Relaxed point defects in Co2TiGe (Fm-3m)

Each is one defect in a periodic cell, named by the atoms that it adds and removes. Nearby atoms may have rearranged, and its site needn't be the most stable one. Unless it was free, the lattice is the bulk crystal's, which may come from another functional.

One Co vacancy (Co31Ge16Ti16, net moment 29 μB), relaxed in r2SCAN:
63
Lattice="-5.8037 5.8037 -5.8037 5.8037 5.8037 -5.8037 5.8037 -5.8037 -5.8037" pbc="T T T"
Ge 2.903 2.903 -14.502
Ti 5.8 2.9 -14.506
Ti 2.9 5.8 -14.506
Co 4.351 1.457 -13.057
Co 1.457 4.351 -13.057
Co 4.339 4.339 -13.045
Ge 2.896 0.006 -11.601
Ge 0.006 2.896 -11.601
Ge 5.797 2.903 -11.609
Ge 2.903 5.797 -11.609
Ti 5.8 5.8 -11.605
Ti 0.079 0.079 -11.529
Ti 2.823 2.823 -11.529
Co 4.351 -1.449 -10.151
Co 4.378 1.451 -10.156
Co 7.255 1.451 -10.156
Co 10.131 1.451 -10.156
Co -1.449 4.351 -10.151
Co 1.451 4.378 -10.156
Co 4.351 4.351 -10.162
Co 1.451 7.255 -10.156
Co 1.451 10.131 -10.156
Ti 2.823 0.079 -8.784
Ti 0.079 2.823 -8.784
Ge 2.903 -2.895 -8.704
Ti 5.8 -2.899 -8.707
Ge 0.006 0.006 -8.711
Ge 5.797 -0.001 -8.704
Ge -2.895 2.903 -8.704
Ge 2.896 2.896 -8.711
Ti 5.806 2.905 -8.702
Ti -2.899 5.8 -8.707
Ge -0.001 5.797 -8.704
Ti 2.905 5.806 -8.702
Ge 5.802 5.802 -8.699
Co 1.457 -1.449 -7.256
Co 4.339 -1.437 -7.268
Co 4.351 1.445 -7.256
Co -1.449 1.457 -7.256
Co 7.255 1.451 -7.255
Co -1.437 4.339 -7.268
Co 1.445 4.351 -7.256
Co 7.249 4.354 -7.253
Co 4.354 7.249 -7.253
Co 1.451 7.255 -7.255
Co 1.451 1.451 -7.229
Co 4.366 4.366 -7.241
Ti 2.9 -2.899 -5.807
Ge 2.903 -0.001 -5.811
Ti 5.8 0.002 -5.807
Ti -2.899 2.9 -5.807
Ge -0.001 2.903 -5.811
Ti 2.905 2.905 -5.802
Ge 5.802 2.909 -5.805
Ti 0.002 5.8 -5.807
Ge 2.909 5.802 -5.805
Co 1.451 -1.451 -4.353
Co -1.451 1.451 -4.353
Co 1.451 1.451 -4.353
Co 4.353 1.451 -4.353
Co 1.451 4.353 -4.353
Co 4.354 4.354 -4.358
Co 1.451 1.451 -1.477

One Ti vacancy (Co32Ge16Ti15, net moment 30.1 μB), relaxed in r2SCAN:
63
Lattice="-5.8037 5.8037 -5.8037 5.8037 5.8037 -5.8037 5.8037 -5.8037 -5.8037" pbc="T T T"
Co 7.217 4.389 -15.985
Ti 5.801 2.915 -14.511
Ge 8.691 2.915 -14.504
Ge 5.786 5.82 -14.539
Co 4.346 1.455 -13.053
Co 7.254 1.46 -13.052
Co 4.342 4.359 -13.06
Co 7.26 4.345 -13.044
Co 4.346 7.26 -13.033
Ge 2.893 0.005 -11.602
Ti 5.804 0.003 -11.604
Ge 8.733 0.016 -11.591
Ti 2.886 2.9 -11.606
Ge 5.803 2.909 -11.605
Ge 2.892 5.806 -11.609
Ti 5.798 5.807 -11.609
Ti 2.88 8.726 -11.601
Ti 8.775 2.83 -11.529
Co 11.445 0.161 -11.447
Co 4.346 -1.446 -10.152
Co 7.227 1.456 -10.151
Co 4.347 4.358 -10.152
Co 7.248 4.358 -10.158
Co 1.444 7.259 -10.152
Co 4.344 7.262 -10.156
Co 7.254 -1.444 -10.147
Co 1.479 1.464 -10.143
Co 4.35 1.458 -10.149
Co 1.442 4.351 -10.147
Ti 8.775 0.078 -8.777
Ti -0.08 2.83 -8.777
Ti 5.801 -2.903 -8.692
Ge 8.691 -2.897 -8.693
Ti 2.886 0.001 -8.707
Ge 5.803 0.002 -8.698
Ge 2.895 2.915 -8.693
Ti 5.796 2.922 -8.685
Ge 8.698 2.907 -8.7
Ge -0.004 5.802 -8.698
Ti 2.901 5.805 -8.692
Ge 5.796 5.809 -8.699
Co 7.26 -1.436 -7.262
Co 1.442 1.46 -7.256
Co 1.434 4.345 -7.262
Co 4.337 7.268 -7.285
Co 7.217 -4.377 -7.219
Co 4.342 -1.453 -7.248
Co 7.248 1.449 -7.25
Co 4.347 1.455 -7.249
Co -1.451 4.358 -7.25
Co 4.375 4.389 -7.219
Co 7.233 4.373 -7.235
Ge 5.786 -2.931 -5.788
Ge 2.892 -0.002 -5.802
Ti 5.798 -0.002 -5.8
Ge -0.004 2.909 -5.805
Ti 2.901 2.915 -5.803
Ge 5.796 2.908 -5.798
Co 4.346 -1.425 -4.348
Co 1.444 1.455 -4.348
Co 4.344 1.452 -4.346
Co 4.337 4.323 -4.339
Ti 2.88 0.006 -2.882

One Ge vacancy (Co32Ge15Ti16, net moment 30 μB), relaxed in r2SCAN:
63
Lattice="-5.8037 5.8037 -5.8037 5.8037 5.8037 -5.8037 5.8037 -5.8037 -5.8037" pbc="T T T"
Co 4.353 7.253 -15.956
Ti 5.81 2.902 -14.506
Ti 2.904 5.797 -14.509
Co 7.258 1.45 -13.056
Co 4.354 4.349 -13.057
Co 1.45 4.353 -13.055
Co 1.48 7.251 -13.055
Co 4.353 7.251 -13.054
Ti 0.011 0.005 -11.596
Ge 0.005 2.905 -11.602
Ti 2.898 2.905 -11.575
Ge 5.81 2.901 -11.601
Ti 8.705 2.899 -11.601
Ge 2.898 5.799 -11.602
Ti 5.799 5.792 -11.596
Co 4.35 -1.452 -10.152
Co 4.358 1.445 -10.195
Co 7.255 1.453 -10.152
Co -1.449 4.353 -10.156
Co 1.42 4.383 -10.186
Co 1.45 7.252 -10.156
Co 1.469 -1.438 -10.138
Co 1.47 1.448 -10.136
Co 4.355 4.333 -10.136
Co 7.241 4.335 -10.138
Co -1.448 7.251 -10.127
Ge 2.903 -2.896 -8.704
Ge 0.006 -0.007 -8.704
Ge 5.802 0.001 -8.701
Ti 0.032 2.905 -8.708
Co 2.928 2.875 -8.678
Ge 8.7 2.9 -8.704
Ti -2.902 5.797 -8.702
Ge 0.005 5.799 -8.708
Ti 2.898 5.772 -8.708
Ti 2.988 0.122 -8.619
Ti 5.681 2.816 -8.619
Co 4.356 -4.354 -7.25
Co 1.454 -1.452 -7.256
Co 4.356 -1.48 -7.251
Co -1.451 4.349 -7.253
Co 1.47 4.333 -7.251
Co 7.255 4.349 -7.256
Co -4.349 7.253 -7.253
Co -1.447 7.251 -7.253
Co 1.412 1.445 -7.248
Co 4.358 4.391 -7.248
Ti 5.722 0.081 -5.885
Ti 2.988 2.816 -5.926
Ge 2.906 0.001 -5.804
Ti -2.899 2.902 -5.797
Ge 0.006 2.901 -5.797
Ge 5.802 2.898 -5.804
Ge -2.901 5.797 -5.797
Ti 0.011 5.792 -5.808
Ge 2.903 5.797 -5.797
Co 1.454 1.453 -4.352
Co 1.469 4.335 -4.365
Co 4.35 4.349 -4.352
Co -1.45 1.45 -4.348
Ge 0.006 -0.006 -2.9
Ti 0.006 2.899 -2.902
Ge 2.903 2.9 -2.907
